Relaxed crystal structures

K2PdF6 (P-3m1), relaxed in r2SCAN:
{"group": "P-3m1", "cell": {"a": 5.71, "c": 4.614}, "sites": [["K", "2d", "1/3", "2/3", 0.7166], ["Pd", "1a", 0, 0, 0], ["F", "6i", 0.1627, -0.1627, 0.2264]]}

K2PdF6 (P-3m1), relaxed in r2SCANh:
{"group": "P-3m1", "cell": {"a": 5.697, "c": 4.606}, "sites": [["K", "2d", "1/3", "2/3", 0.7152], ["Pd", "1a", 0, 0, 0], ["F", "6i", 0.162, -0.162, 0.2259]]}

K2PdF4 (C2/m), relaxed in r2SCANh:
{"group": "C2/m", "cell": {"a": 9.472, "b": 5.905, "c": 4.275, "beta": 91.51}, "sites": [["K", "4i", 0.3482, 0, 0.2787], ["Pd", "2a", 0, 0, 0], ["F", "8j", 0.1078, 0.2385, 0.2205]]}

KPdF6 (R-3), relaxed in r2SCAN:
{"group": "R-3", "cell": {"a": 7.324, "c": 7.233}, "sites": [["Pd", "3a", 0, 0, 0], ["K", "3b", 0, 0, 0.5], ["F", "18f", 0.1725, 0.2291, 0.1538]]}

PdTiF8 (C2), relaxed in r2SCAN:
{"group": "C2", "cell": {"a": 9.4, "b": 5.781, "c": 6.762, "beta": 136.91}, "sites": [["Pd", "2a", 0, 0, 0], ["Ti", "2b", 0, 0.7872, 0.5], ["F", "4c", 0.3012, 0.0067, 0.295], ["F", "4c", 0.5083, 0.2597, 0.2234], ["F", "4c", -0.0089, 0.2191, -0.2079], ["F", "4c", 0.7083, 0.477, 0.7188]]}
